Relaxed crystal structures

Cs2In2(Te4O10)(TeO3)2 (P-1), relaxed in HSE06:
{"group": "P-1", "cell": {"a": 5.836, "b": 7.986, "c": 11.34, "alpha": 78.67, "beta": 89.68, "gamma": 71.96}, "sites": [["Cs", "2i", 0.1663, 0.6171, 0.3362], ["In", "1a", 0, 0, 0], ["In", "1f", 0.5, 0, 0.5], ["Te", "2i", 0.0591, 0.8343, 0.6496], ["Te", "2i", 0.2102, 0.5279, 0.9194], ["Te", "2i", 0.4865, 0.0236, 0.1634], ["O", "2i", 0.1096, 0.4756, 0.1002], ["O", "2i", 0.1829, 0.2203, 0.4252], ["O", "2i", 0.1585, 0.768, 0.9195], ["O", "2i", 0.2153, 0.594, 0.7335], ["O", "2i", 0.2486, 0.1204, 0.9026], ["O", "2i", 0.2728, 0.8966, 0.1481], ["O", "2i", 0.264, 0.8324, 0.5235], ["O", "2i", 0.4111, 0.0673, 0.6748]]}

Ca2Te3O8 (C2/c), relaxed in HSE06:
{"group": "C2/c", "cell": {"a": 13.561, "b": 5.792, "c": 12.519, "beta": 95.71}, "sites": [["Te", "4e", 0.5, 0.6132, 0.25], ["Te", "8f", 0.3566, 0.3283, 0.4332], ["Ca", "8f", 0.2734, 0.3107, 0.1469], ["O", "8f", 0.4341, 0.4187, 0.1504], ["O", "8f", 0.38, 0.5939, 0.3468], ["O", "8f", 0.3007, 0.1577, 0.3179], ["O", "8f", 0.2445, 0.484, 0.4742]]}

Hg3Te2O4F4 (P-1), relaxed in HSE06:
{"group": "P-1", "cell": {"a": 5.013, "b": 6.158, "c": 10.025, "alpha": 89.41, "beta": 99.02, "gamma": 65.37}, "sites": [["Hg", "1a", 0, 0, 0], ["Hg", "2i", 0.3, 0.1705, 0.5493], ["Te", "2i", 0.1701, 0.5199, 0.2073], ["O", "2i", 0.8719, 0.773, 0.0901], ["O", "2i", 0.0684, 0.5733, 0.3777], ["F", "2i", 0.3609, 0.7508, 0.2418], ["F", "2i", 0.8991, 0.3565, 0.1738]]}

Hg2Te3O8 (C2/c), relaxed in HSE06:
{"group": "C2/c", "cell": {"a": 13.121, "b": 5.782, "c": 12.826, "beta": 94.8}, "sites": [["Te", "4e", 0.5, 0.5881, 0.25], ["Te", "8f", 0.3559, 0.2979, 0.4362], ["Hg", "8f", 0.2798, 0.2683, 0.1567], ["O", "8f", 0.437, 0.3916, 0.1492], ["O", "8f", 0.3746, 0.5569, 0.341], ["O", "8f", 0.3113, 0.1047, 0.3261], ["O", "8f", 0.2339, 0.4548, 0.463]]}

Hg2Te3O8 (C2/c), relaxed in HSE06:
{"group": "C2/c", "cell": {"a": 7.441, "b": 6.474, "c": 19.91, "beta": 86.56}, "sites": [["Hg", "4a", 0, 0, 0], ["Hg", "4b", 0, 0.5, 0], ["Te", "4e", 0, 0.2816, 0.25], ["Te", "8f", 0.3685, 0.2233, 0.359], ["O", "8f", 0.8317, 0.4676, 0.2875], ["O", "8f", 0.1328, 0.2864, 0.341], ["O", "8f", 0.3289, 0.0148, 0.4255], ["O", "8f", 0.3321, 0.4373, 0.4294]]}

Hg2Te2SO8 (C2/c), relaxed in HSE06:
{"group": "C2/c", "cell": {"a": 17.469, "b": 6.27, "c": 10.648, "beta": 110.78}, "sites": [["Hg", "8f", 0.0653, 0.04, 0.0981], ["Te", "8f", 0.1875, 0.3585, 0.376], ["S", "4e", 0, 0.5059, 0.25], ["O", "8f", 0.1729, 0.135, 0.2573], ["O", "8f", 0.191, 0.2072, 0.5341], ["O", "8f", 0.0576, 0.3573, 0.3531], ["O", "8f", 0.048, 0.6278, 0.1896]]}

Hg2MoTe2O8 (C2/c), relaxed in HSE06:
{"group": "C2/c", "cell": {"a": 19.037, "b": 7.391, "c": 10.49, "beta": 119.55}, "sites": [["Hg", "8f", 0.0681, 0.0736, 0.0802], ["Te", "8f", 0.2016, 0.3486, 0.3523], ["Mo", "4e", 0, 0.5182, 0.25], ["O", "8f", 0.1875, 0.1536, 0.2315], ["O", "8f", 0.1843, 0.2388, 0.499], ["O", "8f", 0.0742, 0.3785, 0.2349], ["O", "8f", -0.0505, 0.6525, 0.0997]]}

Hg2MoTe2O8 (C2/c), relaxed in r2SCAN:
{"group": "C2/c", "cell": {"a": 17.326, "b": 7.81, "c": 7.521, "beta": 97.3}, "sites": [["Hg", "8f", 0.064, 0.0398, 0.0918], ["Te", "8f", 0.203, 0.3112, 0.3196], ["Mo", "4e", 0, 0.5189, 0.25], ["O", "8f", 0.171, 0.089, 0.246], ["O", "8f", 0.1904, 0.299, 0.5669], ["O", "8f", 0.0888, 0.3892, 0.274], ["O", "8f", -0.0036, 0.6573, 0.071]]}

Hg2MoTe2O8 (C2/c), relaxed in HSE06:
{"group": "C2/c", "cell": {"a": 16.61, "b": 5.091, "c": 15.463, "beta": 81.56}, "sites": [["Hg", "8f", 0.0468, 1.0753, -0.068], ["Te", "8f", 0.1755, 0.9689, 0.2372], ["Mo", "4e", 0, 0.4446, 0.25], ["O", "8f", 0.2575, 0.6851, 0.2035], ["O", "8f", 0.1352, -0.229, 0.3337], ["O", "8f", 0.0728, 0.2309, 0.2888], ["O", "8f", 0.0484, 0.6372, 0.1662]]}

Hg2MoTe2O8 (P-1), relaxed in r2SCAN:
{"group": "P-1", "cell": {"a": 9.782, "b": 9.892, "c": 12.34, "alpha": 82.2, "beta": 67.88, "gamma": 62.67}, "sites": [["Hg", "2i", 0.1142, 0.4136, 0.2404], ["Hg", "2i", 0.1369, 0.9662, 0.7625], ["Hg", "2i", 0.1485, 0.4051, 0.6061], ["Hg", "2i", 0.1689, 0.8917, 0.2072], ["Mo", "2i", 0.0208, 0.711, 0.0213], ["Mo", "2i", 0.0283, 0.8315, 0.5157], ["Te", "2i", 0.3608, 0.1645, 0.9938], ["Te", "2i", 0.4087, 0.1015, 0.4174], ["Te", "2i", 0.4164, 0.6961, 0.8785], ["Te", "2i", 0.4307, 0.5695, 0.3044], ["O", "2i", 0.0925, 0.7628, 0.6308], ["O", "2i", 0.1054, 0.2364, 0.0709], ["O", "2i", 0.1214, 0.2218, 0.8402], ["O", "2i", 0.1356, 0.5178, 0.0297], ["O", "2i", 0.1358, 0.9592, 0.4292], ["O", "2i", 0.1412, 0.2118, 0.4672], ["O", "2i", 0.1512, 0.8078, 0.9805], ["O", "2i", 0.1809, 0.6834, 0.396], ["O", "2i", 0.3463, 0.2365, 0.1324], ["O", "2i", 0.3476, 0.5817, 0.8148], ["O", "2i", 0.3624, 0.0113, 0.5696], ["O", "2i", 0.3652, 0.45, 0.2416], ["O", "2i", 0.3786, 0.2831, 0.473], ["O", "2i", 0.3797, 0.8546, 0.7755], ["O", "2i", 0.3827, 0.9643, 0.0409], ["O", "2i", 0.4146, 0.7209, 0.1952]]}

Hg2WTe2O8 (P-1), relaxed in r2SCAN:
{"group": "P-1", "cell": {"a": 9.693, "b": 9.88, "c": 12.538, "alpha": 81.53, "beta": 67.85, "gamma": 61.92}, "sites": [["Hg", "2i", 0.107, 0.4138, 0.2406], ["Hg", "2i", 0.137, 0.972, 0.7609], ["Hg", "2i", 0.1523, 0.4048, 0.604], ["Hg", "2i", 0.1736, 0.8863, 0.2088], ["W", "2i", 0.0297, 0.7097, 0.0189], ["W", "2i", 0.0376, 0.8284, 0.5132], ["Te", "2i", 0.355, 0.1668, 0.9983], ["Te", "2i", 0.4029, 0.1012, 0.4194], ["Te", "2i", 0.4198, 0.7025, 0.8802], ["Te", "2i", 0.4458, 0.5567, 0.3001], ["O", "2i", 0.0968, 0.7616, 0.6313], ["O", "2i", 0.0951, 0.2386, 0.0743], ["O", "2i", 0.1209, 0.2218, 0.8457], ["O", "2i", 0.145, 0.5125, 0.0326], ["O", "2i", 0.1394, 0.96, 0.4327], ["O", "2i", 0.1332, 0.216, 0.4723], ["O", "2i", 0.1548, 0.8125, 0.9869], ["O", "2i", 0.1953, 0.6764, 0.3997], ["O", "2i", 0.3409, 0.2298, 0.1375], ["O", "2i", 0.3367, 0.5953, 0.8235], ["O", "2i", 0.3608, 0.015, 0.5712], ["O", "2i", 0.3664, 0.4491, 0.2408], ["O", "2i", 0.3789, 0.2835, 0.4676], ["O", "2i", 0.3801, 0.8619, 0.7782], ["O", "2i", 0.3827, 0.9624, 0.039], ["O", "2i", 0.4239, 0.7157, 0.1973]]}

Hg2WTe2O8 (P-1), relaxed in r2SCAN:
{"group": "P-1", "cell": {"a": 10.592, "b": 8.513, "c": 6.707, "alpha": 83.31, "beta": 57.98, "gamma": 71.53}, "sites": [["Hg", "2i", 0.1394, 0.4233, 0.3405], ["Hg", "2i", 0.1383, 0.9246, 0.4526], ["W", "2i", -0.0455, 0.8345, 0.0404], ["Te", "2i", 0.4269, 0.1399, 0.8794], ["Te", "2i", 0.3601, 0.637, 0.6913], ["O", "2i", -0.1278, 0.8033, 0.3379], ["O", "2i", 0.1264, 0.9314, 0.9673], ["O", "2i", 0.1713, 0.2073, 1.0399], ["O", "2i", 0.1265, 0.6515, 0.8702], ["O", "2i", 0.373, -0.0247, 0.1204], ["O", "2i", 0.3776, 0.3197, 0.0672], ["O", "2i", 0.3962, 0.4273, 0.5677], ["O", "2i", 0.3419, 0.7686, 0.4556]]}

Hg2WTe2O8 (P-1), relaxed in HSE06:
{"group": "P-1", "cell": {"a": 10.569, "b": 8.982, "c": 6.971, "alpha": 83.51, "beta": 59.05, "gamma": 70.26}, "sites": [["Hg", "2i", 0.1354, 0.4163, 0.3498], ["Hg", "2i", 0.14, 0.9223, 0.4529], ["W", "2i", 0.9638, 0.8408, 0.0322], ["Te", "2i", 0.4121, 0.1363, 0.9059], ["Te", "2i", 0.3687, 0.6436, 0.6665], ["O", "2i", 0.9007, 0.7984, 0.3067], ["O", "2i", 0.1305, 0.935, 0.9536], ["O", "2i", 0.1692, 0.1947, 0.0362], ["O", "2i", 0.1334, 0.6714, 0.8501], ["O", "2i", 0.376, 0.9729, 0.1137], ["O", "2i", 0.3643, 0.3, 0.0952], ["O", "2i", 0.392, 0.4421, 0.5721], ["O", "2i", 0.3458, 0.7664, 0.4445]]}

Hg2WTe2O8 (C2/c), relaxed in HSE06:
{"group": "C2/c", "cell": {"a": 20.746, "b": 6.061, "c": 10.096, "beta": 121.58}, "sites": [["Hg", "8f", 0.224, 0.125, 0.3819], ["W", "4e", 0, 0.755, 0.25], ["Te", "8f", 0.0828, 0.8811, 0.0434], ["O", "8f", 0.0872, 0.147, 0.9434], ["O", "8f", 0.045, 0.0195, 0.1558], ["O", "8f", 0.0455, 0.578, 0.1909], ["O", "8f", 0.1852, -0.1004, 0.2024]]}

Hg2WTe2O8 (C2/c), relaxed in HSE06:
{"group": "C2/c", "cell": {"a": 16.5, "b": 5.078, "c": 15.529, "beta": 81.38}, "sites": [["Hg", "8f", 0.0451, 0.0786, 0.9312], ["Te", "8f", 0.1757, 0.961, 0.2362], ["W", "4e", 0, 0.4476, 0.25], ["O", "8f", 0.2567, 0.6726, 0.2032], ["O", "8f", 0.1325, 0.7633, 0.3316], ["O", "8f", 0.0731, 0.2311, 0.2888], ["O", "8f", 0.0502, 0.6426, 0.1653]]}
